Relaxed structures from a DFT study of O on Ge's site in Ge (Fd-3m); at the measured lattice

They can include metastable forms, forms that only their symmetry keeps from distorting, and reference structures, such as a clean host or a free molecule. Many lattices were held, and may come from another functional. Learned potentials proposed many of the starting structures, and made any amorphous part.

A supercell with the defect (215 Ge and 1 O atoms), relaxed in r2SCAN:
216
Lattice="-16.9712 0.0001 0 -0.0001 16.9732 0 0 0 -16.9735" pbc="T T T"
Ge -16.547 12.062 -16.548
Ge -1.947 9.027 -16.441
Ge -16.265 0.724 -16.264
Ge -10.602 0.689 -16.266
Ge -4.972 0.725 -16.257
Ge -13.414 3.52 -16.261
Ge -7.796 3.543 -16.264
Ge -2.128 3.522 -16.26
Ge -4.957 6.342 -16.263
Ge -10.616 6.388 -16.266
Ge -13.481 9.213 -16.266
Ge -7.765 9.204 -16.269
Ge -10.623 12.014 -16.27
Ge -4.904 12.035 -16.291
Ge -7.772 14.831 -16.268
Ge -13.449 14.864 -16.257
Ge -16.239 6.289 -16.238
Ge -2.153 14.923 -16.235
Ge -3.372 10.599 -15.016
Ge -15.031 10.667 -15.033
Ge -9.197 4.974 -14.852
Ge -12.043 7.802 -14.854
Ge -6.347 7.786 -14.861
Ge -9.191 10.614 -14.86
Ge -12.041 13.432 -14.861
Ge -6.339 13.424 -14.86
Ge -0.71 13.477 -14.896
Ge -9.189 16.245 -14.855
Ge -12.001 2.114 -14.848
Ge -6.384 2.132 -14.846
Ge -0.707 2.123 -14.838
Ge -14.823 4.905 -14.826
Ge -3.541 4.935 -14.847
Ge -0.665 7.711 -14.836
Ge -14.847 16.288 -14.849
Ge -3.561 16.315 -14.827
Ge -16.263 9.211 -13.48
Ge -4.852 9.207 -13.535
Ge -13.532 12.016 -13.529
Ge -2.097 12.035 -13.483
Ge -16.257 14.862 -13.451
Ge -13.424 0.711 -13.424
Ge -7.787 0.695 -13.434
Ge -2.13 0.725 -13.415
Ge -16.259 3.521 -13.415
Ge -10.599 3.547 -13.434
Ge -4.963 3.535 -13.425
Ge -2.124 6.342 -13.43
Ge -13.434 6.367 -13.434
Ge -7.775 6.385 -13.437
Ge -10.617 9.205 -13.444
Ge -7.764 12.018 -13.447
Ge -10.61 14.833 -13.438
Ge -4.951 14.853 -13.436
Ge -12.072 10.619 -12.075
Ge -6.309 10.6 -12.078
Ge -0.709 10.611 -12.051
Ge -14.844 2.115 -12.003
Ge -9.193 2.12 -12.024
Ge -3.542 2.132 -12.003
Ge -0.7 4.945 -12.011
Ge -12.013 4.961 -12.017
Ge -6.368 4.966 -12.019
Ge -14.852 7.799 -12.043
Ge -9.195 7.797 -12.026
Ge -3.526 7.786 -12.04
Ge -14.86 13.433 -12.042
Ge -9.187 13.42 -12.027
Ge -3.527 13.424 -12.048
Ge -12.018 16.25 -12.02
Ge -6.37 16.255 -12.017
Ge -0.715 16.258 -12.031
Ge -16.264 0.688 -10.604
Ge -10.61 0.704 -10.608
Ge -4.953 0.695 -10.6
Ge -13.433 3.549 -10.599
Ge -7.778 3.537 -10.609
Ge -2.124 3.544 -10.591
Ge -16.266 6.387 -10.615
Ge -10.601 6.378 -10.603
Ge -4.95 6.385 -10.612
Ge -13.444 9.205 -10.617
Ge -7.755 9.206 -10.632
Ge -2.119 9.204 -10.622
Ge -16.27 12.013 -10.621
Ge -10.627 12.016 -10.627
Ge -4.94 12.017 -10.623
Ge -13.438 14.832 -10.61
Ge -7.785 14.84 -10.601
Ge -2.12 14.831 -10.615
Ge -12.023 2.121 -9.194
Ge -6.363 2.12 -9.194
Ge -0.709 2.111 -9.198
Ge -14.85 4.973 -9.197
Ge -9.192 4.953 -9.195
Ge -3.535 4.974 -9.19
Ge -12.023 7.796 -9.198
Ge -6.361 7.797 -9.192
Ge -0.707 7.799 -9.195
Ge -14.856 10.613 -9.192
Ge -9.189 10.605 -9.197
Ge -3.527 10.614 -9.196
Ge -12.024 13.42 -9.19
Ge -6.36 13.42 -9.199
Ge -0.707 13.421 -9.194
Ge -14.852 16.245 -9.192
Ge -3.533 16.245 -9.197
Ge -9.194 16.262 -9.193
Ge -13.435 0.694 -7.785
Ge -7.779 0.704 -7.777
Ge -2.122 0.689 -7.784
Ge -16.263 3.54 -7.797
Ge -10.608 3.536 -7.778
Ge -4.953 3.547 -7.788
Ge -13.436 6.384 -7.774
Ge -7.784 6.378 -7.785
Ge -2.122 6.388 -7.77
Ge -16.269 9.203 -7.766
Ge -10.627 9.204 -7.76
Ge -4.944 9.205 -7.769
Ge -13.445 12.016 -7.763
Ge -7.759 12.016 -7.759
Ge -2.118 12.014 -7.764
Ge -16.267 14.831 -7.772
Ge -10.604 14.838 -7.782
Ge -4.949 14.833 -7.775
Ge -14.845 2.128 -6.385
Ge -9.193 2.121 -6.363
Ge -3.54 2.114 -6.386
Ge -0.713 4.945 -6.38
Ge -12.016 4.964 -6.37
Ge -6.369 4.962 -6.373
Ge -9.188 7.796 -6.364
Ge -9.196 13.42 -6.362
Ge -6.367 16.25 -6.368
Ge -12.015 16.255 -6.37
Ge -0.7 16.257 -6.363
Ge -14.858 7.787 -6.349
Ge -3.534 7.802 -6.343
Ge -12.07 10.596 -6.316
Ge -6.313 10.619 -6.314
Ge -0.704 10.611 -6.338
Ge -14.857 13.424 -6.342
Ge -3.527 13.432 -6.345
Ge -16.26 0.72 -4.97
Ge -10.601 0.694 -4.951
Ge -4.963 0.711 -4.962
Ge -13.424 3.532 -4.962
Ge -7.788 3.549 -4.952
Ge -2.127 3.52 -4.972
Ge -16.26 6.342 -4.955
Ge -10.612 6.385 -4.95
Ge -4.953 6.367 -4.951
Ge -13.532 9.206 -4.854
Ge -7.77 9.204 -4.942
Ge -2.122 9.213 -4.905
Ge -16.286 12.032 -4.904
Ge -10.623 12.016 -4.941
Ge -4.857 12.015 -4.853
Ge -7.776 14.832 -4.948
Ge -13.437 14.853 -4.949
Ge -2.13 14.864 -4.937
Ge -0.707 2.121 -3.552
Ge -3.561 4.905 -3.563
Ge -0.75 7.71 -3.552
Ge -14.828 16.309 -3.558
Ge -12.001 2.128 -3.541
Ge -6.384 2.115 -3.541
Ge -14.844 4.932 -3.542
Ge -9.19 4.974 -3.536
Ge -12.037 7.787 -3.528
Ge -6.344 7.799 -3.534
Ge -9.194 10.612 -3.53
Ge -12.044 13.424 -3.529
Ge -6.344 13.432 -3.526
Ge -0.707 13.471 -3.499
Ge -9.194 16.245 -3.534
Ge -3.539 16.287 -3.539
Ge -15.012 10.588 -3.373
Ge -3.354 10.666 -3.354
Ge -13.417 0.72 -2.126
Ge -7.782 0.688 -2.121
Ge -2.124 0.724 -2.121
Ge -16.261 3.519 -2.125
Ge -10.59 3.54 -2.122
Ge -4.972 3.521 -2.126
Ge -13.431 6.342 -2.126
Ge -2.15 6.289 -2.147
Ge -7.772 6.387 -2.119
Ge -10.621 9.203 -2.116
Ge -4.907 9.211 -2.122
Ge -13.482 12.032 -2.1
Ge -7.766 12.013 -2.116
Ge -10.615 14.83 -2.119
Ge -16.237 14.912 -2.149
Ge -4.936 14.861 -2.128
Ge -16.445 9.019 -1.941
Ge -1.837 12.06 -1.837
Ge -14.834 2.121 -0.707
Ge -9.189 2.111 -0.706
Ge -3.55 2.123 -0.707
Ge -12.007 4.946 -0.701
Ge -6.377 4.945 -0.714
Ge -0.707 4.925 -0.708
Ge -14.834 7.71 -0.664
Ge -3.552 7.711 -0.749
Ge -9.192 7.799 -0.707
O -0.712 9.635 -0.71
Ge -12.048 10.611 -0.71
Ge -6.337 10.611 -0.706
Ge -9.192 13.421 -0.708
Ge -14.887 13.472 -0.709
Ge -3.491 13.476 -0.705
Ge -12.024 16.257 -0.714
Ge -6.356 16.258 -0.699
Ge -0.706 16.285 -0.709
